Relaxed structures: I4/mcm TiSb2(110) on Pmc21 AlGaN2(100) [wurtzite (11-20)]

2 cells of TiSb2(110) on 2 of AlGaN2(100), with [1-1-1] along [010]; the film is strained by +4.2% and −2.9% in the plane and +0.0% along its normal. The learned potential PET-MAD placed the film on the substrate, for up to three pairs of terminations. DFT then relaxed up to 6 Å on each side of the interface, with the rest of the substrate held and the rest of the film rigid, and the same atoms of each slab alone.

The strained slab of I4/mcm TiSb2(110) alone (24 Sb and 12 Ti atoms), relaxed in r2SCAN+rVV10:
36
Lattice="0 5.4351 0 -10.1755 0 0 0 0 25.92" pbc="T T F"
Sb -1.682 1.997 6.503
Sb -6.77 2.148 6.479
Ti -1.715 4.705 7.598
Ti -6.803 4.88 7.568
Ti -4.217 1.095 7.716
Ti -9.285 3.053 7.735
Sb -9.384 0.394 8.339
Sb -4.303 3.754 8.327
Sb -2.493 0.732 9.929
Sb -6.07 0.868 9.936
Sb -7.507 3.333 9.935
Sb -0.936 3.354 9.931
Sb -9.343 0.648 11.347
Sb -4.239 3.5 11.346
Ti -4.258 0.711 12.236
Ti -9.346 3.428 12.236
Ti -1.716 2.071 12.301
Ti -6.804 4.788 12.301
Sb -6.802 2.069 13.194
Sb -1.714 4.786 13.194
Sb -10.094 1.969 14.631
Sb -3.508 2.167 14.629
Sb -5.006 4.686 14.631
Sb -8.596 4.885 14.629
Sb -6.802 2.07 16.117
Sb -1.714 4.788 16.117
Ti -1.713 2.067 16.918
Ti -6.8 4.785 16.918
Ti -4.261 0.718 16.998
Ti -9.349 3.436 16.998
Sb -9.317 0.721 18.024
Sb -4.23 3.439 18.024
Sb -2.492 0.671 19.313
Sb -6.039 0.767 19.309
Sb -7.58 3.388 19.313
Sb -0.952 3.485 19.309

The interface (24 Al, 24 Ga, 48 N, 24 Sb and 12 Ti atoms), relaxed in r2SCAN+rVV10:
132
Lattice="0 5.4351 0 -10.1755 0 0 0 0 44.8" pbc="T T F"
N -9.56 0.947 6.674
N -4.472 0.947 6.674
N -7.017 4.485 6.674
N -1.93 4.485 6.674
Ga -7.752 0.736 6.854
Ga -2.664 0.736 6.854
Ga -5.208 4.695 6.854
Ga -0.12 4.695 6.854
Al -10.172 1.836 8.182
N -6.972 1.845 8.207
Al -5.084 1.836 8.182
N -1.884 1.845 8.207
N -9.519 3.588 8.208
Al -7.631 3.597 8.181
N -4.431 3.588 8.208
Al -2.543 3.597 8.181
Ga -7.635 0.906 9.807
Ga -2.547 0.906 9.807
N -9.597 0.953 9.784
N -4.509 0.953 9.784
N -7.054 4.481 9.783
Ga -5.092 4.528 9.808
N -1.966 4.481 9.783
Ga -0.004 4.528 9.808
N -6.981 1.85 11.357
Al -5.09 1.818 11.358
N -1.894 1.85 11.357
Al -0.002 1.818 11.358
N -9.526 3.585 11.357
Al -7.634 3.617 11.358
N -4.438 3.585 11.357
Al -2.546 3.617 11.358
N -9.595 0.944 12.926
Ga -7.634 0.915 12.926
N -4.507 0.944 12.926
Ga -2.546 0.915 12.926
N -7.051 4.491 12.926
Ga -5.09 4.52 12.926
N -1.963 4.491 12.926
Ga -0.002 4.52 12.926
Al -5.088 1.816 14.497
Al 0 1.816 14.497
N -6.976 1.854 14.497
N -1.889 1.854 14.497
N -9.52 3.581 14.497
Al -7.632 3.619 14.497
N -4.433 3.581 14.497
Al -2.544 3.619 14.497
N -9.595 0.944 16.068
Ga -7.634 0.915 16.068
N -4.507 0.944 16.068
Ga -2.546 0.915 16.068
N -7.051 4.491 16.068
Ga -5.09 4.52 16.068
N -1.963 4.491 16.068
Ga -0.002 4.52 16.068
Al -5.088 1.816 17.638
Al 0 1.816 17.638
N -6.976 1.854 17.638
N -1.889 1.854 17.638
N -9.52 3.581 17.638
Al -7.632 3.619 17.638
N -4.433 3.581 17.638
Al -2.544 3.619 17.638
N -9.594 0.947 19.201
Ga -7.63 0.914 19.199
N -4.501 0.93 19.205
Ga -2.549 0.918 19.226
Ga -10.169 4.525 19.214
N -7.053 4.493 19.207
Ga -5.093 4.513 19.199
N -1.951 4.499 19.206
N -4.422 3.56 20.738
N -6.96 1.849 20.756
Al -5.067 1.792 20.791
N -1.909 1.849 20.837
Al -0.016 1.833 20.751
N -9.527 3.595 20.795
Al -7.634 3.608 20.777
Al -2.54 3.627 20.764
Ga -7.637 0.906 22.296
N -9.591 0.96 22.291
N -7.044 4.495 22.332
Ga -5.106 4.471 22.307
N -1.917 4.516 22.347
N -4.501 0.859 22.358
Ga -10.129 4.552 22.408
Ga -2.553 0.907 22.46
N -4.404 3.338 23.662
Al -2.566 3.501 23.726
Al -10.146 1.949 23.768
N -7.055 1.823 23.863
Al -7.555 3.646 23.946
Al -5.173 1.613 23.99
N -9.45 3.641 23.952
N -1.784 1.871 24.081
Sb -8.377 1.11 25.495
Sb -4.264 3.711 25.778
Ti -9.164 3.797 26.149
Ti -1.712 2.256 26.214
Ti -4.122 0.967 26.58
Ti -6.575 4.952 26.698
Sb -1.494 5.006 27.088
Sb -6.561 2.273 27.507
Sb -9.948 2.245 28.679
Sb -3.304 2.416 28.825
Sb -8.509 5.127 28.761
Sb -4.775 4.914 28.905
Sb -1.488 5.04 30.172
Sb -6.649 2.305 30.348
Ti -1.527 2.317 31.114
Ti -6.615 5.034 31.114
Ti -4.073 0.959 31.18
Ti -9.16 3.677 31.18
Sb -9.159 0.957 32.073
Sb -4.071 3.675 32.073
Sb -2.276 0.857 33.51
Sb -5.865 1.056 33.508
Sb -7.363 3.575 33.51
Sb -0.777 3.773 33.508
Sb -9.159 0.959 34.996
Sb -4.071 3.676 34.996
Ti -4.069 0.956 35.797
Ti -9.157 3.673 35.797
Ti -1.53 2.324 35.877
Ti -6.618 5.042 35.877
Sb -6.587 2.327 36.903
Sb -1.499 5.045 36.903
Sb -9.936 2.277 38.192
Sb -3.308 2.373 38.188
Sb -4.849 4.994 38.192
Sb -8.396 5.091 38.188

The interface (24 Al, 24 Ga, 48 N, 24 Sb and 12 Ti atoms), relaxed in r2SCAN+rVV10:
132
Lattice="0 5.4351 0 -10.1755 0 0 0 0 46.08" pbc="T T F"
N -6.941 1.844 6.962
N -1.853 1.844 6.962
N -9.486 3.591 6.962
N -4.398 3.591 6.962
Al -5.182 1.993 7.173
Al -0.094 1.993 7.173
Al -7.726 3.441 7.177
Al -2.639 3.441 7.177
N -9.578 0.937 8.53
Ga -7.622 0.9 8.478
N -4.49 0.937 8.53
Ga -2.534 0.9 8.478
Ga -10.166 4.534 8.479
N -7.035 4.497 8.531
Ga -5.078 4.534 8.479
N -1.947 4.497 8.531
Al -10.173 1.819 10.12
N -6.981 1.841 10.096
Al -5.085 1.819 10.12
N -1.893 1.841 10.096
N -9.526 3.593 10.096
Al -7.63 3.615 10.121
N -4.438 3.593 10.096
Al -2.542 3.615 10.121
N -9.587 0.94 11.673
Ga -7.629 0.913 11.67
N -4.5 0.94 11.673
Ga -2.541 0.913 11.67
Ga -10.172 4.521 11.67
N -7.043 4.494 11.674
Ga -5.084 4.521 11.67
N -1.956 4.494 11.674
Al -5.088 1.816 13.239
Al 0 1.816 13.239
N -6.976 1.854 13.239
N -1.889 1.854 13.239
N -9.52 3.581 13.239
Al -7.632 3.619 13.239
N -4.433 3.581 13.239
Al -2.544 3.619 13.239
N -9.595 0.944 14.809
Ga -7.634 0.915 14.809
N -4.507 0.944 14.809
Ga -2.546 0.915 14.809
N -7.051 4.491 14.809
Ga -5.09 4.52 14.809
N -1.963 4.491 14.809
Ga -0.002 4.52 14.809
Al -5.088 1.816 16.38
Al 0 1.816 16.38
N -6.976 1.854 16.38
N -1.889 1.854 16.38
N -9.52 3.581 16.38
Al -7.632 3.619 16.38
N -4.433 3.581 16.38
Al -2.544 3.619 16.38
N -9.595 0.944 17.951
Ga -7.634 0.915 17.951
N -4.507 0.944 17.951
Ga -2.546 0.915 17.951
N -7.051 4.491 17.951
Ga -5.09 4.52 17.951
N -1.963 4.491 17.951
Ga -0.002 4.52 17.951
N -6.983 1.85 19.526
Al -5.088 1.822 19.508
Al -0.003 1.818 19.525
N -1.889 1.853 19.514
N -9.522 3.588 19.535
Al -7.634 3.62 19.532
N -4.441 3.587 19.516
Al -2.547 3.618 19.514
N -9.594 0.941 21.107
Ga -7.646 0.896 21.067
N -4.508 0.948 21.054
Ga -2.548 0.914 21.076
N -7.053 4.479 21.127
Ga -5.084 4.532 21.084
N -1.962 4.496 21.066
Ga -0.013 4.516 21.113
Al -5.081 1.821 22.643
N -1.872 1.875 22.639
N -4.427 3.57 22.631
N -6.981 1.837 22.663
Al -0.007 1.819 22.682
N -9.511 3.585 22.708
Al -7.635 3.584 22.707
Al -2.538 3.627 22.657
Ga -7.645 0.766 24.06
N -4.518 0.93 24.107
Ga -2.644 0.856 24.088
N -1.956 4.548 24.135
Ga -5.028 4.572 24.161
N -9.534 0.906 24.251
N -6.958 4.438 24.277
Ga -0.111 4.508 24.272
Sb -9.629 2.385 26.05
Sb -3.935 4.112 26.539
Sb -7.434 4.813 26.533
Sb -2.391 1.756 26.558
Sb -5.603 1.687 27.817
Sb -0.487 4.55 27.933
Ti -8.199 3.036 28.733
Ti -3.15 0.27 28.82
Ti -0.613 1.784 28.78
Ti -5.692 4.366 28.797
Sb -8.26 0.343 29.583
Sb -3.188 3.008 29.716
Sb -6.471 2.893 31.145
Sb -1.362 0.211 31.161
Sb -4.986 0.394 31.164
Sb -10.059 3.148 31.158
Sb -8.273 0.295 32.578
Sb -3.185 3.012 32.578
Ti -3.184 0.296 33.47
Ti -0.642 1.656 33.535
Ti -8.272 3.013 33.47
Ti -5.73 4.373 33.535
Sb -5.724 1.656 34.442
Sb -0.637 4.373 34.442
Sb -8.994 1.547 35.825
Sb -2.459 1.77 35.821
Sb -3.906 4.264 35.825
Sb -7.547 4.488 35.821
Sb -5.722 1.662 37.635
Sb -0.634 4.379 37.635
Ti -0.643 1.661 38.033
Ti -5.731 4.379 38.033
Ti -3.182 0.302 38.138
Ti -8.27 3.019 38.138
Sb -8.267 0.302 39.139
Sb -3.179 3.019 39.139

The strained slab of I4/mcm TiSb2(110) alone (24 Sb and 12 Ti atoms), relaxed in r2SCAN+rVV10:
36
Lattice="0 5.4351 0 -10.1755 0 0 0 0 25.92" pbc="T T F"
Sb -9.079 1.632 6.598
Sb -2.439 1.669 6.602
Sb -3.999 4.345 6.598
Sb -7.521 4.391 6.602
Sb -5.647 1.684 7.987
Sb -0.559 4.402 7.986
Ti -3.173 0.292 9.026
Ti -0.639 1.678 8.954
Ti -8.259 3.01 9.026
Ti -5.726 4.396 8.956
Sb -8.27 0.297 9.786
Sb -3.182 3.014 9.786
Sb -1.363 0.199 11.321
Sb -4.996 0.406 11.325
Sb -6.451 2.916 11.322
Sb -10.084 3.124 11.324
Sb -8.272 0.3 12.735
Sb -3.184 3.018 12.735
Ti -3.183 0.301 13.627
Ti -8.271 3.019 13.627
Ti -0.641 1.662 13.692
Ti -5.728 4.379 13.692
Sb -5.723 1.661 14.598
Sb -0.635 4.379 14.598
Sb -8.993 1.552 15.982
Sb -2.458 1.776 15.978
Sb -3.905 4.27 15.982
Sb -7.546 4.493 15.978
Sb -5.721 1.667 17.792
Sb -0.633 4.385 17.792
Ti -0.642 1.667 18.19
Ti -5.729 4.384 18.19
Ti -3.181 0.307 18.295
Ti -8.269 3.025 18.295
Sb -8.265 0.307 19.297
Sb -3.178 3.025 19.297
